Relaxed structures from a DFT study of CCO adsorbed on Mo(110) precovered with 10.7 O per nm²

They can include metastable forms and reference structures, such as a clean host or a free molecule. Learned potentials proposed many of the starting structures, and made any amorphous part.

A slab (C2Mo64O13), relaxed in rev-vdW-DF2 with the first 32 atoms held:
79
Lattice="10.9074 0 0 -3.6358 10.2836 0 0 0 22.5" pbc="T T F"
Mo 0 0 6
Mo 2.727 0 6
Mo 5.454 0 6
Mo 8.181 0 6
Mo -0.909 2.571 6
Mo 1.818 2.571 6
Mo 4.545 2.571 6
Mo 7.272 2.571 6
Mo -1.818 5.142 6
Mo 0.909 5.142 6
Mo 3.636 5.142 6
Mo 6.363 5.142 6
Mo -2.727 7.713 6
Mo 0 7.713 6
Mo 2.727 7.713 6
Mo 5.454 7.713 6
Mo 0.909 1.285 8.226
Mo 3.636 1.285 8.226
Mo 6.363 1.285 8.226
Mo 9.089 1.285 8.226
Mo 0 3.856 8.226
Mo 2.727 3.856 8.226
Mo 5.454 3.856 8.226
Mo 8.181 3.856 8.226
Mo -0.909 6.427 8.226
Mo 1.818 6.427 8.226
Mo 4.545 6.427 8.226
Mo 7.272 6.427 8.226
Mo -1.818 8.998 8.226
Mo 0.909 8.998 8.226
Mo 3.636 8.998 8.226
Mo 6.363 8.998 8.226
Mo 9.989 2.549 10.419
Mo 0.921 5.131 10.445
Mo 2.774 7.731 10.425
Mo 5.449 0.004 10.478
Mo 7.248 2.549 10.456
Mo 1.819 2.58 10.476
Mo 4.547 2.561 10.471
Mo -1.773 5.1 10.463
Mo 3.659 5.122 10.472
Mo 6.414 5.104 10.483
Mo -2.657 7.673 10.508
Mo 0.046 7.696 10.486
Mo 5.516 7.695 10.479
Mo -3.607 10.277 10.489
Mo -0.889 10.279 10.485
Mo 4.56 10.272 10.471
Mo 2.66 3.897 12.624
Mo 4.766 6.437 12.642
Mo 2.121 6.53 12.635
Mo 0.843 1.222 12.677
Mo 6.354 1.194 12.72
Mo 9.07 1.159 12.654
Mo 8.14 3.596 12.684
Mo -0.123 3.757 12.655
Mo 7.561 6.292 12.727
Mo -0.569 6.42 12.744
Mo -1.697 8.916 12.743
Mo 6.496 8.887 12.739
Mo 1.034 8.992 12.737
Mo 3.748 8.956 12.723
Mo 3.575 1.29 12.764
Mo 5.396 3.833 12.752
O 9.069 5.105 13.721
O 6.003 5.458 13.847
O 2.162 0.334 13.892
O 7.72 0.315 13.908
O 10.399 0.29 13.877
O 4.922 0.352 13.931
O 6.755 2.846 13.909
O 3.916 2.991 13.892
C 1.086 5.081 13.873
O 7.818 7.929 13.909
O -0.358 8.019 13.941
O 2.361 8.044 13.947
O 5.069 7.995 13.9
C 1.053 5.148 15.205
O 1.028 5.207 16.363

A slab (C2Mo64O13), relaxed in rev-vdW-DF2 with the first 32 atoms held:
79
Lattice="10.9074 0 0 -3.6358 10.2836 0 0 0 22.5" pbc="T T F"
Mo 0 0 6
Mo 2.727 0 6
Mo 5.454 0 6
Mo 8.181 0 6
Mo -0.909 2.571 6
Mo 1.818 2.571 6
Mo 4.545 2.571 6
Mo 7.272 2.571 6
Mo -1.818 5.142 6
Mo 0.909 5.142 6
Mo 3.636 5.142 6
Mo 6.363 5.142 6
Mo -2.727 7.713 6
Mo 0 7.713 6
Mo 2.727 7.713 6
Mo 5.454 7.713 6
Mo 0.909 1.285 8.226
Mo 3.636 1.285 8.226
Mo 6.363 1.285 8.226
Mo 9.089 1.285 8.226
Mo 0 3.856 8.226
Mo 2.727 3.856 8.226
Mo 5.454 3.856 8.226
Mo 8.181 3.856 8.226
Mo -0.909 6.427 8.226
Mo 1.818 6.427 8.226
Mo 4.545 6.427 8.226
Mo 7.272 6.427 8.226
Mo -1.818 8.998 8.226
Mo 0.909 8.998 8.226
Mo 3.636 8.998 8.226
Mo 6.363 8.998 8.226
Mo 9.989 2.543 10.415
Mo 0.934 5.135 10.421
Mo 2.75 7.733 10.428
Mo -3.613 10.256 10.449
Mo 5.455 0.003 10.492
Mo 1.838 2.56 10.472
Mo 4.566 2.554 10.476
Mo 7.286 2.554 10.499
Mo -1.769 5.11 10.505
Mo 3.661 5.122 10.461
Mo 6.402 5.109 10.49
Mo -2.667 7.67 10.499
Mo 0.033 7.691 10.501
Mo 5.482 7.7 10.48
Mo -0.877 10.264 10.469
Mo 4.553 10.276 10.455
Mo 0.937 1.185 12.566
Mo 0.045 3.667 12.642
Mo 2.709 3.892 12.62
Mo 2.037 6.474 12.633
Mo 9.169 1.144 12.701
Mo 6.425 1.229 12.739
Mo 7.43 6.315 12.734
Mo 4.69 6.431 12.659
Mo -1.769 8.931 12.749
Mo 6.442 8.901 12.662
Mo 0.993 8.975 12.744
Mo 3.714 8.971 12.712
Mo 3.642 1.306 12.751
Mo 8.265 3.734 12.755
Mo 5.467 3.848 12.758
Mo -0.683 6.303 12.79
O 7.786 0.297 13.919
O 2.158 0.366 13.87
O 4.97 0.362 13.909
O 9.701 2.711 13.906
O 6.818 2.886 13.907
O 3.974 2.998 13.895
C 1.019 5.085 13.935
O 8.749 5.392 13.899
O 5.914 5.487 13.898
O -0.422 7.984 13.907
O 2.336 8.01 13.922
O 5.057 8.028 13.869
O 7.731 8.008 13.892
C 1.037 5.097 15.268
O 1.055 5.107 16.426

A slab (C2Mo64O13), relaxed in rev-vdW-DF2 with the first 32 atoms held:
79
Lattice="10.9074 0 0 -3.6358 10.2836 0 0 0 22.5" pbc="T T F"
Mo 0 0 6
Mo 2.727 0 6
Mo 5.454 0 6
Mo 8.181 0 6
Mo -0.909 2.571 6
Mo 1.818 2.571 6
Mo 4.545 2.571 6
Mo 7.272 2.571 6
Mo -1.818 5.142 6
Mo 0.909 5.142 6
Mo 3.636 5.142 6
Mo 6.363 5.142 6
Mo -2.727 7.713 6
Mo 0 7.713 6
Mo 2.727 7.713 6
Mo 5.454 7.713 6
Mo 0.909 1.285 8.226
Mo 3.636 1.285 8.226
Mo 6.363 1.285 8.226
Mo 9.089 1.285 8.226
Mo 0 3.856 8.226
Mo 2.727 3.856 8.226
Mo 5.454 3.856 8.226
Mo 8.181 3.856 8.226
Mo -0.909 6.427 8.226
Mo 1.818 6.427 8.226
Mo 4.545 6.427 8.226
Mo 7.272 6.427 8.226
Mo -1.818 8.998 8.226
Mo 0.909 8.998 8.226
Mo 3.636 8.998 8.226
Mo 6.363 8.998 8.226
Mo 9.998 2.541 10.428
Mo 0.938 5.123 10.42
Mo 2.758 7.727 10.433
Mo 5.459 0.005 10.493
Mo 1.834 2.563 10.474
Mo 4.556 2.561 10.468
Mo 7.274 2.565 10.494
Mo -1.773 5.105 10.466
Mo 3.651 5.119 10.462
Mo 6.388 5.122 10.466
Mo -2.671 7.665 10.496
Mo 0.044 7.673 10.509
Mo 5.491 7.695 10.479
Mo -3.615 10.26 10.475
Mo -0.882 10.265 10.479
Mo 4.556 10.276 10.475
Mo 2.659 3.892 12.617
Mo 2.094 6.511 12.646
Mo 4.706 6.457 12.644
Mo 0.916 1.13 12.653
Mo 6.389 1.241 12.743
Mo 9.118 1.171 12.719
Mo -0.045 3.657 12.661
Mo 8.204 3.754 12.667
Mo 5.42 3.869 12.746
Mo -0.682 6.298 12.7
Mo 7.487 6.312 12.743
Mo -1.691 8.893 12.739
Mo 6.495 8.902 12.728
Mo 1.032 8.992 12.742
Mo 3.754 8.994 12.73
Mo 3.605 1.3 12.76
O 2.227 0.302 13.897
O 7.708 0.319 13.947
O 10.455 0.266 13.9
O 4.95 0.357 13.919
O 9.514 2.845 13.912
O 6.782 2.927 13.875
O 3.94 2.998 13.886
C 0.985 5.11 13.884
O 5.985 5.502 13.864
O -0.377 7.912 13.877
O 7.832 7.931 13.907
O 2.357 8.043 13.937
O 5.064 8.017 13.894
C 1.008 5.141 15.218
O 1.036 5.171 16.376

A slab (C2Mo64O13), relaxed in rev-vdW-DF2 with the first 32 atoms held:
79
Lattice="10.9074 0 0 -3.6358 10.2836 0 0 0 22.5" pbc="T T F"
Mo 0 0 6
Mo 2.727 0 6
Mo 5.454 0 6
Mo 8.181 0 6
Mo -0.909 2.571 6
Mo 1.818 2.571 6
Mo 4.545 2.571 6
Mo 7.272 2.571 6
Mo -1.818 5.142 6
Mo 0.909 5.142 6
Mo 3.636 5.142 6
Mo 6.363 5.142 6
Mo -2.727 7.713 6
Mo 0 7.713 6
Mo 2.727 7.713 6
Mo 5.454 7.713 6
Mo 0.909 1.285 8.226
Mo 3.636 1.285 8.226
Mo 6.363 1.285 8.226
Mo 9.089 1.285 8.226
Mo 0 3.856 8.226
Mo 2.727 3.856 8.226
Mo 5.454 3.856 8.226
Mo 8.181 3.856 8.226
Mo -0.909 6.427 8.226
Mo 1.818 6.427 8.226
Mo 4.545 6.427 8.226
Mo 7.272 6.427 8.226
Mo -1.818 8.998 8.226
Mo 0.909 8.998 8.226
Mo 3.636 8.998 8.226
Mo 6.363 8.998 8.226
Mo 0.071 0.017 10.439
Mo 9.99 2.559 10.429
Mo 0.871 5.135 10.444
Mo 0.05 7.689 10.439
Mo 2.766 7.707 10.449
Mo 8.237 0.003 10.455
Mo 1.833 2.577 10.457
Mo 4.559 2.556 10.458
Mo 7.262 2.568 10.468
Mo 3.59 5.148 10.517
Mo 9.067 5.121 10.458
Mo 6.339 5.152 10.534
Mo -2.685 7.68 10.481
Mo 5.498 7.7 10.487
Mo -0.834 10.251 10.482
Mo 1.879 10.273 10.471
Mo 2.645 3.793 12.625
Mo 1.286 8.983 12.646
Mo 1.036 1.211 12.651
Mo 3.716 1.245 12.746
Mo 6.475 1.244 12.742
Mo 9.194 1.27 12.71
Mo -0.03 3.703 12.706
Mo 8.14 3.736 12.687
Mo 5.373 3.773 12.707
Mo -1.193 6.253 12.687
Mo 1.516 6.325 12.688
Mo -1.503 8.876 12.657
Mo 4.012 9.061 12.659
Mo 6.733 9.086 12.659
Mo 4.185 6.423 12.838
Mo 6.911 6.507 12.899
O -0.061 7.682 13.66
O 2.779 7.66 13.69
O 5.54 7.85 13.73
O 8.314 5.476 13.848
O 2.318 0.236 13.85
O 5.082 0.3 13.909
O 7.839 0.333 13.932
O 10.589 0.363 13.889
O 3.915 2.909 13.906
O 6.715 2.898 13.914
O 9.52 2.897 13.943
O 5.477 5.393 13.904
C 1.245 4.693 14.1
C 1.187 4.658 15.421
O 1.141 4.637 16.583

A slab (Mo64O12), relaxed in rev-vdW-DF2 with the first 32 atoms held:
76
Lattice="10.9074 0 0 -3.6358 10.2836 0 0 0 22.5" pbc="T T F"
Mo 0 0 6
Mo 2.727 0 6
Mo 5.454 0 6
Mo 8.181 0 6
Mo -0.909 2.571 6
Mo 1.818 2.571 6
Mo 4.545 2.571 6
Mo 7.272 2.571 6
Mo -1.818 5.142 6
Mo 0.909 5.142 6
Mo 3.636 5.142 6
Mo 6.363 5.142 6
Mo -2.727 7.713 6
Mo 0 7.713 6
Mo 2.727 7.713 6
Mo 5.454 7.713 6
Mo 0.909 1.285 8.226
Mo 3.636 1.285 8.226
Mo 6.363 1.285 8.226
Mo 9.089 1.285 8.226
Mo 0 3.856 8.226
Mo 2.727 3.856 8.226
Mo 5.454 3.856 8.226
Mo 8.181 3.856 8.226
Mo -0.909 6.427 8.226
Mo 1.818 6.427 8.226
Mo 4.545 6.427 8.226
Mo 7.272 6.427 8.226
Mo -1.818 8.998 8.226
Mo 0.909 8.998 8.226
Mo 3.636 8.998 8.226
Mo 6.363 8.998 8.226
Mo -0.895 2.569 10.446
Mo 0.934 5.144 10.407
Mo 4.579 2.544 10.47
Mo 1.837 2.563 10.469
Mo 7.299 2.551 10.495
Mo -1.776 5.119 10.483
Mo 3.664 5.118 10.456
Mo 6.408 5.103 10.493
Mo -2.682 7.679 10.495
Mo 0.019 7.704 10.478
Mo 2.735 7.702 10.466
Mo 5.471 7.692 10.485
Mo -3.616 10.27 10.459
Mo -0.883 10.269 10.472
Mo 1.819 10.278 10.488
Mo 4.549 10.269 10.459
Mo 0.922 1.23 12.575
Mo 2.753 3.881 12.583
Mo 1.958 6.393 12.64
Mo 9.148 1.114 12.701
Mo 6.423 1.218 12.737
Mo 0.122 3.815 12.655
Mo 7.421 6.297 12.732
Mo -0.711 6.35 12.706
Mo 4.674 6.405 12.666
Mo 3.699 8.946 12.723
Mo 6.425 8.888 12.658
Mo -1.794 8.975 12.747
Mo 0.984 8.969 12.737
Mo 3.633 1.284 12.752
Mo 8.298 3.719 12.757
Mo 5.504 3.838 12.753
O 9.896 2.657 13.826
O 4.968 0.345 13.91
O 7.78 0.277 13.924
O 2.143 0.385 13.888
O 6.858 2.874 13.905
O 3.987 2.996 13.867
O 8.794 5.37 13.869
O 5.924 5.477 13.902
O 2.313 7.932 13.885
O -0.43 7.983 13.878
O 5.044 8.008 13.873
O 7.724 8.005 13.879
